Relaxed crystal structures

BaMn4FeGe3 (P4/mmm), relaxed in r2SCAN:
{"group": "P4/mmm", "cell": {"a": 4.201, "c": 9.513}, "sites": [["Ba", "1a", 0, 0, 0], ["Ge", "2h", 0.5, 0.5, 0.1996], ["Mn", "4i", 0, 0.5, 0.3428], ["Ge", "1b", 0, 0, 0.5], ["Fe", "1d", 0.5, 0.5, 0.5]]}

BaMn4FeGeP2 (P4/mmm), relaxed in r2SCAN:
{"group": "P4/mmm", "cell": {"a": 4.085, "c": 9.501}, "sites": [["Ba", "1a", 0, 0, 0], ["P", "2h", 0.5, 0.5, 0.1982], ["Mn", "4i", 0, 0.5, 0.3323], ["Ge", "1b", 0, 0, 0.5], ["Fe", "1d", 0.5, 0.5, 0.5]]}

BaMn4FeGeAs2 (P4/mmm), relaxed in r2SCAN:
{"group": "P4/mmm", "cell": {"a": 4.16, "c": 9.784}, "sites": [["Ba", "1a", 0, 0, 0], ["As", "2h", 0.5, 0.5, 0.1918], ["Mn", "4i", 0, 0.5, 0.3387], ["Ge", "1b", 0, 0, 0.5], ["Fe", "1d", 0.5, 0.5, 0.5]]}

BaMn4FeGaAs2 (P4/mmm), relaxed in r2SCAN:
{"group": "P4/mmm", "cell": {"a": 4.246, "c": 9.382}, "sites": [["Ba", "1a", 0, 0, 0], ["As", "2h", 0.5, 0.5, 0.1973], ["Mn", "4i", 0, 0.5, 0.3421], ["Ga", "1b", 0, 0, 0.5], ["Fe", "1d", 0.5, 0.5, 0.5]]}

BaMn6Fe2Ga2As2 (I4/mmm), relaxed in r2SCAN:
{"group": "I4/mmm", "cell": {"a": 4.113, "c": 25.92}, "sites": [["Ba", "2a", 0, 0, 0], ["As", "4e", 0, 0, 0.4271], ["Mn", "8g", 0, 0.5, 0.1288], ["Ga", "4e", 0, 0, 0.1906], ["Fe", "4e", 0, 0, 0.3112], ["Mn", "4d", 0, 0.5, 0.25]]}

BaMn4FeGe2Sb (P4/mmm), relaxed in r2SCAN:
{"group": "P4/mmm", "cell": {"a": 4.314, "c": 19.259}, "sites": [["Ba", "1a", 0, 0, 0], ["Ba", "1b", 0, 0, 0.5], ["Ge", "2h", 0.5, 0.5, 0.097], ["Mn", "4i", 0, 0.5, 0.1651], ["Ge", "2g", 0, 0, 0.2402], ["Fe", "2h", 0.5, 0.5, 0.2423], ["Mn", "4i", 0, 0.5, 0.3159], ["Sb", "2h", 0.5, 0.5, 0.3991]]}

RaMn4FeGe2Sb (P4/mmm), relaxed in r2SCAN:
{"group": "P4/mmm", "cell": {"a": 4.337, "c": 19.67}, "sites": [["Ra", "1a", 0, 0, 0], ["Ra", "1b", 0, 0, 0.5], ["Ge", "2h", 0.5, 0.5, 0.1009], ["Mn", "4i", 0, 0.5, 0.1668], ["Ge", "2g", 0, 0, 0.2403], ["Fe", "2h", 0.5, 0.5, 0.2421], ["Mn", "4i", 0, 0.5, 0.3139], ["Sb", "2h", 0.5, 0.5, 0.3954]]}

BaMn4FeGe2Sb (P4mm), relaxed in r2SCAN:
{"group": "P4mm", "cell": {"a": 4.31, "c": 9.643}, "sites": [["Ba", "1a", 0, 0, 0], ["Ge", "1b", 0.5, 0.5, 0.1898], ["Mn", "2c", 0.5, 0, 0.326], ["Ge", "1a", 0, 0, 0.4765], ["Fe", "1b", 0.5, 0.5, 0.4794], ["Mn", "2c", 0.5, 0, 0.6272], ["Sb", "1b", 0.5, 0.5, 0.7932]]}

BaMn4FeGe2Sb (P4/nmm), relaxed in r2SCAN:
{"group": "P4/nmm", "origin": 2, "cell": {"a": 4.292, "c": 19.531}, "sites": [["Mn", "2a", 0.75, 0.25, 0], ["Sb", "2c", 0.25, 0.25, 0.0863], ["Ba", "2c", 0.25, 0.25, 0.8123], ["Ge", "2c", 0.25, 0.25, 0.284], ["Mn", "4f", 0.75, 0.25, 0.352], ["Fe", "2c", 0.25, 0.25, 0.4268], ["Ge", "2c", 0.25, 0.25, 0.5701], ["Mn", "2b", 0.75, 0.25, 0.5]]}
